Relaxed crystal structures

GeSe (Cmcm), relaxed in rev-vdW-DF2:
{"group": "Cmcm", "cell": {"a": 5.65, "b": 5.679, "c": 5.658}, "sites": [["Ge", "4c", 0, 0.2721, 0.25], ["Se", "4c", 0, 0.7448, 0.25]]}

SnS (Cmcm), relaxed in rev-vdW-DF2:
{"group": "Cmcm", "cell": {"a": 4.085, "b": 11.537, "c": 4.101}, "sites": [["Sn", "4c", 0, 0.1253, 0.25], ["S", "4c", 0, 0.3509, 0.25]]}

GeS (Cmcm), relaxed in rev-vdW-DF2:
{"group": "Cmcm", "cell": {"a": 5.428, "b": 5.471, "c": 5.439}, "sites": [["Ge", "4c", 0, 0.273, 0.25], ["S", "4c", 0, 0.7349, 0.25]]}

PbSe (Cmcm), relaxed in rev-vdW-DF2:
{"group": "Cmcm", "cell": {"a": 4.284, "b": 12.006, "c": 4.475}, "sites": [["Pb", "4c", 0, 0.1291, 0.25], ["Se", "4c", 0, 0.3661, 0.25]]}

GeSe (Cmcm), relaxed in rev-vdW-DF2:
{"group": "Cmcm", "cell": {"a": 4.022, "b": 11.291, "c": 4.051}, "sites": [["Ge", "4c", 0, 0.1389, 0.25], ["Se", "4c", 0, 0.3629, 0.25]]}

GeS (Cmcm), relaxed in rev-vdW-DF2:
{"group": "Cmcm", "cell": {"a": 3.871, "b": 10.82, "c": 3.868}, "sites": [["Ge", "4c", 0, 0.1339, 0.25], ["S", "4c", 0, 0.3545, 0.25]]}

PbTe (Cmcm), relaxed in rev-vdW-DF2:
{"group": "Cmcm", "cell": {"a": 4.525, "b": 12.692, "c": 4.742}, "sites": [["Pb", "4c", 0, 0.1319, 0.25], ["Te", "4c", 0, 0.3716, 0.25]]}

SiSe (Cmcm), relaxed in rev-vdW-DF2:
{"group": "Cmcm", "cell": {"a": 3.932, "b": 10.879, "c": 3.899}, "sites": [["Si", "4c", 0, 0.1365, 0.25], ["Se", "4c", 0, 0.3604, 0.25]]}

GaI (Cmcm), relaxed in rev-vdW-DF2:
{"group": "Cmcm", "cell": {"a": 4.587, "b": 12.223, "c": 4.606}, "sites": [["Ga", "4c", 0, 0.1048, 0.25], ["I", "4c", 0, 0.3568, 0.25]]}

GaI (Cmcm), relaxed in r2SCAN+rVV10:
{"group": "Cmcm", "cell": {"a": 4.624, "b": 12.116, "c": 4.523}, "sites": [["Ga", "4c", 0, 0.1056, 0.25], ["I", "4c", 0, 0.3549, 0.25]]}
